Monoclinic Ag2HgGeTe2S2 from first principles

Ag2HgGeTe2S2 was built from Ag2HgGeTe4 (I-4; itself a constructed crystal) by replacing 50% of the Te by S in an ordered pattern.

Structure relaxed by r2SCAN in the program VASP. Also run on that structure: G0W0@r2SCAN (VASP).

Computing times, on virtual CPUs of a shared Intel Xeon server
Method | k-points | One run
r2SCAN (VASP) | 5×5×5 | not given
r2SCAN (GPAW) | 5×5×5 | 4.7 min on 6 CPUs
rSCAN (GPAW) | 5×5×5 | 4.4 min on 6 CPUs
PBE0 (VASP) | 3×3×3 | not given
HSE06 (VASP) | 3×3×3 | not given
G0W0@r2SCAN (VASP) | 3×3×3 | not given
evGW@r2SCAN (VASP) | 2×2×2 | not given
One run is the wall time to compute the 8-atom cell from scratch, at fixed geometry with those k-points, plus any analysis of its bands, orbitals and charges, which differs between methods.

The G0W0@r2SCAN gap is rough, as its basis and k-mesh aren't fully converged. Spin-orbit coupling is left out of the properties listed below, though the crystal holds Hg and Te. The formation energy's elemental references include the S8 molecule.

The crystal is monoclinic (C2). Its primitive cell in extended XYZ format, in Å:
8
Lattice="-2.9975 3.1337 5.7877 2.9975 -3.1337 5.7877 3.0297 3.1674 -5.7877" pbc="T T T"
Ge 0.016 3.151 2.746
Ag 0 0 0.509
Ag 3.014 0.017 2.67
Te -1.575 1.753 4.255
Te 4.604 1.415 -1.533
S 1.668 1.338 7.304
S 1.361 1.829 1.517
Hg 0 0 5.682

At 0 K, the machine-learned potential PET-OMAD-S finds a vibration that is very soft or unstable. Its r2SCAN energy of mixing from Ag2HgGeTe4 and Ag2HgGeS4 in the I-4 structure is +27 meV/atom.

Property | Method and value
Band gap (eV) | r2SCAN gives 0.56, G0W0@r2SCAN gives 1.02
Formation energy (eV/atom) | r2SCAN gives −0.187
Volume per atom (Å³) | r2SCAN gives 27.47
Harmonic-mean electron mass (m_e) | r2SCAN gives 0.081

In r2SCAN the gap is direct; the valence edge is mainly Te p and Ag d. evGW@r2SCAN tends to overestimate gaps. The self-consistent evGW@r2SCAN in the program VASP gives a band gap of 1.01 eV. PBE0 typically makes a semiconductor's gap 0.5 eV too wide. The hybrid PBE0 in the program VASP disagrees on the band gap, giving 1.66 eV. PBEsol in the program GPAW disagrees on the band gap, giving 0.00 eV. MN12-L in the program VASP has no result, as it failed a test of convergence.